Relaxed point defects in SrK2Ta2O7 (I4/mmm)

Each is one defect in a periodic cell, named by the atoms that it adds and removes. Nearby atoms may have rearranged, and its site needn't be the most stable one. Unless it was free, the lattice is the bulk crystal's, which may come from another functional.

One interstitial Ta atom (K18O63Sr9Ta19, charge +5), loosely relaxed in r2SCAN:
109
Lattice="11.937 0 0 0 11.937 0 5.9685 5.9685 10.8871" pbc="T T T"
O 7.899 7.957 0.115
O 11.995 7.957 0.114
O 3.979 1.989 1.783
O 7.938 1.989 1.764
O 11.958 1.988 1.764
O 2.019 3.986 1.846
O 5.938 3.987 1.845
O 9.947 3.952 1.83
O 2.019 11.93 1.845
O 5.938 11.931 1.845
O 9.947 11.96 1.828
O 3.979 5.967 1.877
O 9.948 7.962 1.89
O 3.98 9.948 1.872
Ta 7.977 7.957 1.999
Ta 11.917 7.957 1.996
Ta 7.921 3.949 2.056
Ta 11.972 3.949 2.056
Ta 3.978 3.971 2.126
O 7.979 5.987 2.051
O 11.918 5.987 2.053
O 1.947 7.957 2.105
Ta 3.979 7.957 2.149
O 6.011 7.956 2.105
O 7.975 9.927 2.052
O 11.921 9.927 2.054
Ta 3.979 11.943 2.124
Ta 7.921 11.967 2.055
Ta 11.972 11.966 2.054
O 7.897 3.869 3.905
O 11.997 3.868 3.905
O 3.977 3.955 3.941
O 3.979 11.957 3.94
O 7.897 12.045 3.904
O 11.997 12.044 3.904
K 9.945 5.451 4.001
O 3.979 7.961 3.984
K 9.945 10.462 3.999
K 5.96 5.921 4.219
K 13.933 5.922 4.219
K 5.962 9.993 4.219
K 13.934 9.995 4.22
K 5.946 13.926 4.226
K 9.946 13.925 4.185
K 13.947 13.923 4.225
O 8.462 7.955 4.275
O 11.432 7.955 4.275
Ta 9.946 7.956 5.425
K 3.98 3.96 6.632
K 7.908 3.968 6.643
K 11.985 3.969 6.643
O 9.948 6.473 6.581
O 9.948 9.441 6.57
K 7.911 11.943 6.641
K 11.985 11.947 6.641
K 3.977 11.954 6.631
K 3.979 7.96 6.674
K 7.446 7.958 6.861
K 12.449 7.959 6.86
O 5.943 13.924 6.919
O 9.947 13.926 6.876
O 13.952 13.927 6.919
O 5.861 5.909 6.954
O 14.034 5.908 6.954
O 5.862 10.007 6.955
O 14.031 10.008 6.956
Ta 5.961 13.926 8.736
Ta 9.946 13.925 8.712
Ta 13.933 13.927 8.736
Ta 5.939 5.933 8.803
Ta 13.956 5.934 8.804
O 7.978 5.987 8.805
O 11.916 5.987 8.805
O 7.978 9.928 8.807
O 11.916 9.928 8.808
Ta 5.939 9.982 8.804
Ta 13.955 9.983 8.805
O 9.947 11.894 8.755
O 9.946 15.959 8.756
Ta 9.947 5.987 8.859
Ta 9.947 9.928 8.868
O 5.944 7.957 9.029
O 9.946 7.959 8.963
O 13.949 7.958 9.029
O 5.973 11.965 9.011
O 13.918 11.966 9.013
O 7.955 13.926 8.982
O 11.938 13.927 8.981
O 5.971 15.887 9.01
O 13.921 15.887 9.011
O 15.916 5.95 9.093
O 15.915 9.966 9.09
O 15.915 13.924 9.081
O 9.947 5.917 10.742
O 9.946 10.002 10.746
Sr 7.918 7.955 10.868
Sr 11.976 7.955 10.869
Sr 15.915 7.959 10.87
O 6.073 10.053 10.873
O 13.822 10.054 10.873
Sr 15.916 11.897 10.878
Sr 7.972 11.955 10.877
Sr 11.921 11.955 10.877
O 9.947 13.925 10.872
Sr 7.973 15.899 10.872
Sr 11.921 15.9 10.873
Sr 15.916 15.955 10.876
O 6.076 17.796 10.872
O 13.819 17.797 10.872

O in place of one K atom (K17O64Sr9Ta18, charge +1, atomic moments summing to 1.7 μB), loosely relaxed in r2SCAN:
108
Lattice="11.937 0 0 0 11.937 0 5.9685 5.9685 10.8871" pbc="T T T"
O 11.943 3.838 0.036
O 3.989 3.979 -0.001
O 7.953 3.983 -0.001
O 11.938 8.082 0.033
O 3.846 11.933 0.036
O 8.095 11.929 0.036
O 11.937 11.945 0.024
O 3.976 1.981 1.911
O 7.97 1.98 1.906
O 1.99 3.967 1.911
O 5.972 3.971 1.909
O 9.954 3.965 1.907
O 3.979 5.963 1.905
O 7.968 5.964 1.907
O 11.938 5.964 1.854
O 1.99 7.961 1.907
O 5.972 7.954 1.904
O 9.953 7.963 1.908
O 3.975 9.945 1.91
O 7.969 9.945 1.911
O 5.971 11.931 1.854
Ta 11.94 11.935 1.853
O 11.94 1.935 2.1
Ta 3.986 3.976 2.1
Ta 7.957 3.977 2.098
Ta 11.94 3.988 2.113
Ta 3.987 7.947 2.098
Ta 7.957 7.948 2.1
Ta 11.94 7.945 2.112
O 11.942 9.992 2.077
O 1.943 11.931 2.091
Ta 3.994 11.931 2.114
Ta 7.949 11.931 2.114
O 10.001 11.93 2.095
O 3.989 3.982 3.957
O 7.956 3.979 3.955
O 11.939 4.015 3.968
O 3.99 7.944 3.955
O 7.951 7.944 3.956
O 11.938 7.917 3.965
O 4.02 11.931 3.968
O 7.919 11.931 3.967
K 5.973 5.962 4.159
K 9.934 5.961 4.233
K 13.947 5.96 4.235
K 5.973 9.925 4.232
K 9.889 9.881 4.221
K 13.994 9.879 4.221
K 5.97 13.938 4.236
K 9.895 13.977 4.216
K 13.982 13.975 4.217
O 11.942 11.804 4.473
O 11.937 12.29 5.616
K 11.942 3.949 6.668
K 3.979 3.969 6.661
K 7.965 3.975 6.66
K 3.982 7.957 6.661
K 7.969 7.958 6.663
K 11.939 7.982 6.666
K 3.955 11.934 6.668
K 7.983 11.932 6.668
O 5.97 5.96 6.831
O 9.881 9.878 6.906
O 13.998 9.874 6.906
O 9.871 13.995 6.907
O 14.004 13.995 6.906
O 9.973 5.967 6.954
O 13.906 5.966 6.954
O 5.972 9.968 6.954
O 5.972 13.903 6.956
Ta 5.97 5.964 8.651
Ta 9.968 9.963 8.736
Ta 13.911 9.961 8.736
Ta 9.966 13.906 8.74
Ta 13.911 13.905 8.74
Ta 9.952 5.965 8.801
Ta 13.928 5.965 8.801
Ta 5.971 9.944 8.8
Ta 5.971 13.922 8.803
O 5.969 7.928 8.949
O 7.934 5.961 8.955
O 15.944 5.963 8.955
O 9.946 7.953 9.002
O 13.93 7.953 9.006
O 7.959 9.942 9.004
O 11.939 9.918 8.963
O 15.919 9.944 9.005
O 9.923 11.934 8.964
O 13.951 11.933 8.96
O 7.96 13.926 9.007
O 11.938 13.943 8.957
O 15.917 13.923 9.004
O 5.969 15.938 8.962
O 9.952 15.913 9.003
O 13.926 15.912 9.003
O 11.939 5.967 9.087
O 5.972 11.933 9.085
Sr 8.041 8.034 10.839
Sr 15.837 8.033 10.841
Sr 8.04 15.836 10.844
Sr 15.84 15.836 10.843
Sr 11.937 7.996 10.879
Sr 8.003 11.928 10.88
Sr 11.94 11.928 10.866
Sr 15.878 11.93 10.879
O 9.958 13.917 10.884
O 13.92 13.915 10.883
Sr 11.94 15.874 10.879

O in place of one Sr atom (K18O64Sr8Ta18, charge -2), loosely relaxed in r2SCAN:
108
Lattice="11.937 0 0 0 11.937 0 5.9685 5.9685 10.8871" pbc="T T T"
O 4.005 0.097 0.019
Sr 2.005 1.959 0.045
Sr 5.998 1.98 0.039
Sr 9.944 2.014 0.013
O 8.098 3.898 0.005
O 11.899 3.998 0.011
Sr 1.927 6.019 0.03
O 0.016 7.957 0.001
O 8.061 8.07 -0.001
Sr 1.987 9.947 0.032
Sr 9.938 9.933 0.004
Sr 6.009 9.957 0.029
O 0.02 11.928 0.013
O 7.94 11.905 0.012
O 3.979 3.471 0.093
O 7.977 1.972 1.92
O 11.967 1.979 1.917
O 5.982 3.893 1.948
O 1.986 3.976 1.88
O 3.901 5.94 1.876
O 8.059 5.961 1.919
O 11.929 5.966 1.926
O 1.973 7.963 1.937
O 5.975 8.024 1.886
O 9.958 7.969 1.922
O 3.973 9.931 1.862
O 11.926 9.946 1.922
O 7.989 9.95 1.949
O 1.989 11.893 1.93
O 9.959 11.943 1.905
O 9.969 3.936 1.967
Ta 4.01 7.913 2.026
O 5.979 11.913 1.952
Ta 4.006 3.976 2.062
Ta 7.935 4 2.074
Ta 11.943 3.974 2.115
Ta 7.936 7.923 2.062
Ta 11.93 7.958 2.12
Ta 7.971 11.931 2.126
Ta 11.942 11.931 2.115
O 3.943 1.927 2.158
Ta 3.987 11.919 2.152
O 3.98 4.001 3.945
O 7.957 3.984 3.946
O 3.999 7.935 3.9
O 7.944 7.931 3.934
O 11.983 3.975 3.977
O 11.928 7.954 3.981
O 3.984 11.791 4.013
O 7.986 11.944 3.987
O 11.93 11.934 3.976
K 5.956 5.959 4.187
K 9.94 5.954 4.192
K 13.961 5.973 4.181
K 5.983 9.904 4.199
K 9.926 9.917 4.228
K 13.948 9.893 4.205
K 5.955 13.93 4.199
K 13.967 13.926 4.22
K 9.939 13.964 4.206
K 3.963 3.97 6.688
K 7.931 4.009 6.659
K 11.995 4.013 6.672
K 3.983 7.996 6.681
K 7.979 7.968 6.665
K 11.95 7.973 6.685
K 3.974 11.919 6.717
K 7.977 11.949 6.694
K 11.962 11.93 6.67
O 9.953 5.928 6.918
O 5.964 5.99 6.937
O 13.961 5.993 6.923
O 6.036 9.94 6.938
O 5.952 13.935 6.911
O 9.941 14.076 6.928
O 9.955 9.899 6.953
O 13.944 9.946 6.952
O 13.927 13.92 6.954
O 10.018 12.058 8.562
Ta 5.981 5.975 8.801
Ta 9.955 6.019 8.779
Ta 13.949 5.98 8.788
Ta 9.972 9.908 8.845
Ta 5.979 9.958 8.801
Ta 13.893 9.961 8.825
Ta 5.967 13.938 8.773
Ta 13.9 13.903 8.826
Ta 9.978 14.081 8.799
O 9.834 7.948 8.862
O 11.964 9.731 8.933
O 15.953 9.951 8.937
O 7.955 13.975 8.925
O 13.967 15.939 8.95
O 7.964 5.918 8.987
O 11.948 6.036 8.958
O 15.941 5.986 9.008
O 14.03 7.946 8.991
O 6.037 7.967 9.002
O 13.966 11.934 8.967
O 5.98 11.953 8.974
O 15.923 13.93 8.969
O 11.941 14.082 8.972
O 5.946 15.924 8.976
O 9.972 15.994 9.033
O 7.989 10.041 9.05
O 10.21 11.53 9.974
O 9.797 14.021 10.848
Sr 15.882 11.928 10.885

O in place of one Sr atom (K18O64Sr8Ta18, charge -4), loosely relaxed in r2SCAN:
108
Lattice="11.937 0 0 0 11.937 0 5.9685 5.9685 10.8871" pbc="T T T"
O 8.088 3.901 0.024
O 3.881 3.963 0.01
O 11.934 4.035 0.041
O 11.943 7.899 0.044
O 3.879 7.966 0.019
O 8.072 8.042 0.026
O 0.044 11.924 0.009
O 3.999 11.919 0.035
O 7.932 11.914 0.008
Sr 1.882 5.969 0.158
O 3.958 1.982 1.915
O 7.982 1.976 1.919
O 11.936 1.983 1.903
O 5.967 3.89 1.93
O 5.967 8.035 1.943
O 3.96 9.942 1.929
O 7.983 9.95 1.941
O 11.935 9.944 1.916
O 1.997 11.93 1.937
O 5.97 11.933 1.945
O 9.958 11.934 1.88
O 9.958 3.944 1.974
O 1.979 3.959 1.965
O 3.896 5.963 2.003
O 8.047 5.964 1.954
O 11.919 5.963 2.021
O 1.978 7.969 1.976
O 9.957 7.982 1.964
Ta 4.005 4.002 2.076
Ta 7.931 3.993 2.064
Ta 11.925 3.956 2.138
Ta 4.004 7.924 2.084
Ta 7.931 7.932 2.069
Ta 11.923 7.969 2.142
Ta 3.983 11.931 2.103
Ta 7.963 11.931 2.074
Ta 11.948 11.931 2.062
O 7.949 3.959 3.948
O 7.978 11.938 3.947
O 11.932 11.936 3.932
O 11.94 3.924 4.009
O 3.999 3.959 3.956
O 3.996 7.962 3.964
O 7.956 7.96 3.954
O 11.928 7.998 4.012
O 3.985 11.934 3.98
K 5.99 5.96 4.224
K 9.927 5.958 4.202
K 13.927 5.961 4.225
K 5.978 9.929 4.188
K 13.954 9.928 4.202
K 9.923 9.954 4.223
K 5.974 13.932 4.184
K 9.925 13.912 4.22
K 13.958 13.932 4.198
K 7.888 11.935 6.595
K 12.06 11.935 6.554
K 3.979 3.942 6.726
K 3.978 7.988 6.729
K 8.059 3.904 6.761
K 11.889 3.918 6.768
K 8.069 8.022 6.767
K 11.879 8.014 6.778
K 3.986 11.929 6.75
O 5.977 5.966 6.926
O 9.956 5.954 6.899
O 13.951 5.971 6.911
O 5.967 9.931 6.916
O 13.952 9.939 6.948
O 5.958 13.929 6.916
O 13.958 13.92 6.946
O 9.975 10.054 7.006
O 9.972 13.82 7
Ta 5.974 5.962 8.791
Ta 9.965 5.954 8.772
Ta 13.951 5.963 8.776
Ta 6.024 9.939 8.787
Ta 13.89 9.968 8.827
Ta 6.018 13.924 8.787
Ta 13.892 13.902 8.826
Ta 10.028 10.298 8.874
O 8.881 11.943 8.943
O 11.136 11.944 8.927
Ta 10.024 13.597 8.87
O 11.978 5.941 8.967
O 7.951 5.952 8.974
O 15.936 5.981 9.017
O 5.906 7.936 9.015
O 9.971 7.904 9.006
O 14.036 7.928 8.987
O 7.93 9.715 8.966
O 11.999 9.655 8.984
O 15.945 9.933 8.988
O 5.996 11.931 8.96
O 14.021 11.932 8.962
O 15.945 13.908 9.004
O 7.922 14.162 8.964
O 12.003 14.227 8.98
O 5.879 15.928 9.005
O 9.963 15.932 9.004
O 14.074 15.932 8.963
Sr 8.048 7.981 10.809
Sr 11.889 7.974 10.821
Sr 15.891 11.931 10.849
Sr 8.041 15.88 10.818
Sr 11.893 15.888 10.835
Sr 15.912 7.991 10.85
Sr 15.909 15.874 10.856

O in place of one Sr atom (K18O64Sr8Ta18, charge -1, atomic moments summing to 0.9 μB), loosely relaxed in r2SCAN:
108
Lattice="11.937 0 0 0 11.937 0 5.9685 5.9685 10.8871" pbc="T T T"
O 0.019 0.003 0.006
O 4.003 0.078 0.001
Sr 1.936 1.956 0.03
Sr 6.06 1.972 0.031
Sr 9.942 2.008 0.01
O 8.066 3.887 0.006
O 11.928 3.985 0.013
Sr 1.906 6.022 0.038
Sr 9.908 5.965 0.003
O 0.021 7.96 0.004
O 8.061 8.067 0.001
Sr 1.958 9.941 0.022
Sr 6.033 9.944 0.02
Sr 9.938 9.932 0.003
O 7.944 11.922 0.006
O 3.981 3.524 0.088
O 7.97 1.977 1.922
O 11.969 1.984 1.919
O 2.002 3.987 1.905
O 3.911 5.94 1.902
O 8.054 5.965 1.922
O 11.934 5.971 1.925
O 1.981 7.968 1.935
O 5.971 8.037 1.894
O 9.96 7.976 1.921
O 3.973 9.95 1.883
O 7.984 9.957 1.938
O 11.935 9.952 1.916
O 1.991 11.913 1.907
O 5.977 11.932 1.925
O 9.96 11.948 1.907
O 3.947 1.989 1.992
O 5.963 3.909 1.978
O 9.967 3.945 1.954
Ta 4.012 7.923 2.042
Ta 7.93 4.006 2.079
Ta 11.939 3.978 2.121
Ta 7.935 7.926 2.062
Ta 11.929 7.963 2.121
Ta 3.986 11.915 2.091
Ta 7.974 11.933 2.124
Ta 11.939 11.934 2.116
Ta 4.002 4.01 2.174
O 7.96 3.984 3.948
O 3.999 7.945 3.911
O 7.944 7.944 3.933
O 3.976 3.987 4.02
O 11.979 3.977 3.979
O 11.933 7.966 3.98
O 3.982 11.922 3.958
O 7.977 11.94 3.983
O 11.939 11.933 3.973
K 5.987 5.984 4.213
K 9.939 5.962 4.187
K 13.931 6.002 4.207
K 5.981 9.929 4.197
K 9.925 9.921 4.205
K 13.954 9.922 4.203
K 5.986 13.912 4.206
K 13.942 13.908 4.225
K 9.938 13.959 4.211
K 7.955 7.949 6.648
K 3.961 3.959 6.721
K 7.932 3.987 6.659
K 11.991 3.992 6.672
K 3.986 7.989 6.683
K 11.979 7.951 6.665
K 3.976 11.93 6.702
K 11.962 11.942 6.677
K 7.971 11.959 6.696
O 9.953 5.934 6.908
O 5.967 5.981 6.931
O 13.957 5.985 6.92
O 6.037 9.949 6.938
O 9.949 9.91 6.914
O 13.944 9.948 6.95
O 5.962 13.927 6.917
O 9.949 13.995 6.947
O 13.923 13.913 6.959
O 10.018 11.994 8.663
Ta 5.977 5.969 8.791
Ta 9.953 5.995 8.763
Ta 13.95 5.972 8.78
Ta 9.982 9.865 8.773
Ta 5.98 9.957 8.799
Ta 13.902 9.961 8.82
Ta 5.962 13.93 8.777
Ta 13.897 13.895 8.829
Ta 9.974 14.062 8.816
O 9.847 7.94 8.866
O 11.95 9.739 8.915
O 15.951 9.943 8.949
O 7.961 13.933 8.945
O 7.966 5.932 8.981
O 11.941 6.007 8.957
O 15.94 5.979 8.997
O 14.006 7.943 8.986
O 6.032 7.964 8.991
O 8.007 10.021 9.043
O 5.978 11.944 8.987
O 13.968 11.928 8.972
O 15.926 13.924 8.971
O 11.936 14.066 8.981
O 5.967 15.919 8.978
O 13.967 15.933 8.954
O 9.941 15.972 9.006
O 10.233 11.508 10.05
O 9.819 14.025 10.863

O in place of one Ta atom (K18O64Sr9Ta17, charge -1, atomic moments summing to 1.7 μB), loosely relaxed in r2SCAN:
108
Lattice="11.937 0 0 0 11.937 0 5.9685 5.9685 10.8871" pbc="T T T"
Sr 5.935 2.031 0.001
O 4.019 4.032 0.004
O 7.964 3.971 0.002
Sr 2.009 5.947 0.012
Sr 9.948 5.943 0.003
Sr 5.95 5.961 0.004
O 3.975 7.925 0.001
O 8.004 7.977 -0.001
Sr 10.019 10.034 -0.001
O 3.959 11.93 0.008
Sr 10.094 1.903 0.085
Sr 1.894 10.109 0.085
O 8.263 11.936 0.079
Sr 1.809 1.829 0.173
O 11.905 9.695 1.553
O 12.006 5.972 1.801
O 6.031 11.944 1.825
O 4.012 1.99 1.894
O 8.083 1.972 1.945
O 11.903 2.132 1.882
O 5.982 3.908 1.912
O 2.008 4.018 1.898
O 9.938 4.11 1.937
O 4.057 5.965 1.942
O 7.87 5.962 1.876
O 2.007 7.912 1.948
O 5.983 7.998 1.88
O 4.047 9.935 1.904
O 8.055 9.949 1.945
O 9.939 7.807 1.981
O 2.063 11.892 1.992
Ta 3.967 3.966 2.104
Ta 7.958 3.982 2.089
Ta 11.927 3.959 2.139
Ta 7.951 7.938 2.089
Ta 3.973 7.962 2.108
Ta 3.89 11.931 2.125
Ta 7.878 11.93 2.117
O 10.145 11.865 2.105
Ta 11.928 7.874 2.162
O 11.406 11.833 2.705
O 3.953 3.95 3.963
O 7.952 4.002 3.955
O 11.946 4.05 4.004
O 7.916 7.918 3.956
O 3.98 7.98 3.969
O 11.941 8.02 4.009
O 4.063 11.936 3.988
O 7.941 11.932 3.975
O 11.413 11.861 4.029
K 13.854 10.028 4.117
K 13.796 13.83 4.099
K 5.953 5.956 4.172
K 13.96 5.96 4.236
K 9.779 9.804 4.248
K 5.943 9.932 4.229
K 5.946 13.944 4.191
K 9.87 14.033 4.213
K 9.918 5.959 4.251
K 3.962 3.996 6.65
K 7.985 4.028 6.671
K 11.946 3.976 6.705
K 7.951 7.947 6.694
K 4.002 7.985 6.668
K 11.943 7.982 6.713
K 3.971 11.933 6.673
K 7.993 11.937 6.672
O 6.011 5.96 6.819
K 11.903 11.933 6.77
O 13.86 5.983 6.938
O 9.951 9.935 6.943
O 13.906 9.965 6.927
O 5.992 10.053 6.927
O 5.992 13.905 6.852
O 9.969 13.945 6.935
O 13.894 13.912 6.924
O 10.058 5.983 6.958
Ta 5.973 5.98 8.729
Ta 5.978 13.951 8.689
Ta 9.961 5.979 8.822
Ta 13.945 5.979 8.783
O 15.92 5.964 8.818
Ta 9.934 9.941 8.811
Ta 13.94 9.945 8.794
Ta 5.977 9.957 8.797
Ta 9.936 13.942 8.802
Ta 13.935 13.936 8.789
O 7.998 5.973 8.896
O 5.981 7.99 8.862
O 15.92 9.968 8.95
O 15.931 13.948 8.92
O 5.99 15.901 8.894
O 9.992 7.967 9.007
O 13.928 7.959 8.993
O 7.966 9.973 8.992
O 11.947 9.969 8.987
O 9.957 11.944 8.957
O 13.945 11.944 9.001
O 5.974 11.993 9.031
O 7.957 13.935 8.954
O 11.946 13.91 9.006
O 10.002 15.921 8.992
O 13.911 15.928 8.985
O 11.985 5.983 9.13
O 5.951 6.001 10.67
O 5.947 9.966 10.848
O 17.891 13.95 10.884
Sr 11.903 15.886 10.885

O in place of one Ta atom (K18O64Sr9Ta17, charge -3), loosely relaxed in r2SCAN:
108
Lattice="11.937 0 0 0 11.937 0 5.9685 5.9685 10.8871" pbc="T T T"
Sr 5.964 2.018 0.019
O 4.028 4.012 0
Sr 1.942 5.959 -0.001
Sr 5.96 5.972 0.004
Sr 5.963 9.92 0.016
O 8.257 11.953 0.046
Sr 1.864 10.127 0.127
Sr 10.146 10.103 0.142
Sr 1.818 1.806 0.168
Sr 10.153 1.857 0.156
O 12.019 9.75 1.72
O 11.972 2.154 1.836
O 11.967 5.963 1.819
O 6.035 11.925 1.759
O 4.063 2.003 1.908
O 7.951 2.004 1.944
O 2.017 4.04 1.892
O 5.976 3.99 1.911
O 9.93 4.044 1.92
O 4.06 5.968 1.928
O 7.928 5.977 1.869
O 2.026 7.872 1.883
O 9.939 7.898 1.909
O 5.984 7.965 1.922
O 4.049 9.932 1.904
O 7.988 9.949 1.936
O 2.124 11.935 1.965
Ta 3.964 3.977 2.104
Ta 7.951 3.999 2.081
Ta 11.931 3.975 2.124
Ta 3.968 7.957 2.099
Ta 7.965 7.959 2.081
Ta 11.939 7.951 2.098
Ta 3.955 11.937 2.126
Ta 7.94 11.946 2.145
O 9.972 12.002 2.12
O 11.299 11.688 3.01
O 3.96 3.975 3.965
O 7.937 4.04 3.951
O 11.943 4.031 3.997
O 7.959 7.925 3.951
O 11.95 7.947 3.976
O 3.949 7.976 3.963
K 13.713 10.106 4.043
O 4.085 11.931 3.992
O 7.862 11.937 3.995
K 13.641 13.713 4.049
K 5.955 5.979 4.154
K 9.96 5.982 4.21
K 13.921 5.971 4.207
K 9.883 9.844 4.23
K 5.948 9.91 4.204
K 5.939 13.964 4.209
K 9.846 14.088 4.198
O 11.306 12.039 4.367
K 3.969 3.963 6.655
K 7.973 4.003 6.683
K 11.961 3.957 6.692
K 7.975 7.934 6.682
K 3.974 7.97 6.658
K 11.962 7.982 6.687
K 3.998 11.94 6.668
K 7.991 11.936 6.677
O 6.01 5.961 6.804
K 11.899 11.939 6.83
O 13.861 5.971 6.943
O 5.996 9.937 6.884
O 9.944 9.905 6.947
O 13.908 9.97 6.919
O 5.999 13.929 6.89
O 13.908 13.91 6.923
O 9.942 13.966 6.941
O 10.077 5.972 6.95
Ta 5.982 5.966 8.71
Ta 9.975 5.971 8.821
Ta 13.96 5.971 8.801
O 15.931 5.958 8.794
Ta 5.98 9.938 8.761
Ta 9.938 9.932 8.813
Ta 13.946 9.941 8.79
Ta 5.98 13.928 8.769
Ta 9.94 13.94 8.807
Ta 13.947 13.936 8.792
O 8.003 5.962 8.869
O 5.991 7.962 8.873
O 15.922 9.947 8.925
O 5.992 11.928 8.853
O 15.922 13.927 8.925
O 5.994 15.904 8.901
O 10.012 7.955 8.997
O 13.91 7.958 8.969
O 7.97 9.941 8.978
O 11.948 9.973 8.97
O 9.948 11.937 8.952
O 13.953 11.938 8.991
O 7.972 13.93 8.983
O 11.947 13.899 8.965
O 10.01 15.918 8.994
O 13.909 15.92 8.981
O 11.987 5.968 9.132
O 5.956 5.985 10.662
O 5.94 10.012 10.817
O 5.938 13.796 10.803
O 9.913 5.967 10.877
O 13.911 9.945 10.88
Sr 15.973 11.932 10.879
O 10.008 13.899 10.886
O 13.907 13.934 10.88

O in place of one Ta atom (K18O64Sr9Ta17, charge -5), loosely relaxed in r2SCAN:
108
Lattice="11.937 0 0 0 11.937 0 5.9685 5.9685 10.8871" pbc="T T T"
Sr 5.967 1.937 0.008
O 3.97 3.978 0.005
O 7.959 3.972 0.006
Sr 1.942 5.97 0.007
Sr 5.966 5.968 0.037
Sr 10 5.967 0.006
O 3.971 7.96 0.004
O 7.958 7.967 0.005
Sr 5.966 9.998 0.007
Sr 1.808 1.831 0.133
Sr 10.109 1.823 0.13
Sr 1.804 10.119 0.141
Sr 10.1 10.119 0.127
O 11.921 2.175 1.746
O 11.911 9.761 1.736
O 2.176 11.948 1.729
O 9.759 11.942 1.745
O 11.941 5.966 1.82
O 5.969 11.939 1.824
O 4.055 2.011 1.905
O 7.885 2.011 1.907
O 2.007 4.041 1.908
O 5.965 4.026 1.894
O 9.925 4.061 1.906
O 4.009 5.97 1.895
O 7.906 5.969 1.891
O 2.006 7.901 1.908
O 5.964 7.92 1.893
O 9.923 7.872 1.905
O 4.046 9.929 1.906
O 7.891 9.927 1.907
Ta 3.97 3.967 2.097
Ta 7.968 3.969 2.097
Ta 11.937 3.974 2.109
Ta 3.969 7.969 2.095
Ta 7.968 7.964 2.096
Ta 11.937 7.961 2.107
Ta 3.975 11.936 2.106
Ta 7.958 11.935 2.11
O 11.977 11.92 3.49
O 3.986 3.987 3.96
O 7.949 3.987 3.96
O 11.936 4.012 3.979
O 11.934 7.927 3.978
O 3.984 7.954 3.96
O 7.948 7.95 3.959
O 4.004 11.936 3.977
O 7.928 11.936 3.98
K 5.968 5.969 4.142
K 10.208 10.202 4.067
K 13.696 10.176 4.099
K 10.217 13.66 4.058
K 13.688 13.681 4.082
K 9.949 5.967 4.175
K 13.925 5.968 4.172
K 5.968 9.95 4.172
K 5.967 13.92 4.173
O 11.95 11.932 4.941
K 3.96 3.962 6.641
K 7.977 3.958 6.642
K 3.962 7.974 6.644
K 7.974 7.976 6.642
K 11.934 3.928 6.652
K 11.933 8.007 6.653
K 3.927 11.939 6.653
K 8.008 11.938 6.652
O 5.97 5.966 6.798
O 9.935 5.97 6.87
O 13.934 5.969 6.864
O 5.963 9.938 6.866
O 5.962 13.933 6.868
O 9.934 9.934 6.961
O 13.941 9.932 6.963
O 9.939 13.935 6.96
O 13.94 13.94 6.963
K 11.933 11.939 7.167
Ta 5.966 5.968 8.712
Ta 13.919 5.968 8.746
Ta 5.966 9.95 8.749
Ta 9.946 5.968 8.754
O 11.936 5.969 8.809
Ta 9.924 9.926 8.818
Ta 13.946 9.925 8.82
O 5.959 11.935 8.814
Ta 5.966 13.924 8.752
Ta 9.923 13.948 8.817
Ta 13.946 13.947 8.819
O 7.969 5.967 8.883
O 15.9 5.966 8.871
O 5.968 7.97 8.873
O 7.951 9.957 8.948
O 7.951 13.911 8.943
O 5.967 15.902 8.875
O 9.955 15.919 8.949
O 9.953 7.953 8.956
O 13.916 7.951 8.955
O 11.935 9.932 9.024
O 15.919 9.951 8.959
O 9.934 11.936 9.022
O 13.938 11.936 9.026
O 11.936 13.939 9.025
O 15.919 13.918 8.959
O 13.916 15.921 8.952
O 5.96 5.97 10.641
O 10.081 5.964 10.794
O 13.808 5.964 10.794
O 5.975 10.067 10.795
O 5.977 13.799 10.794
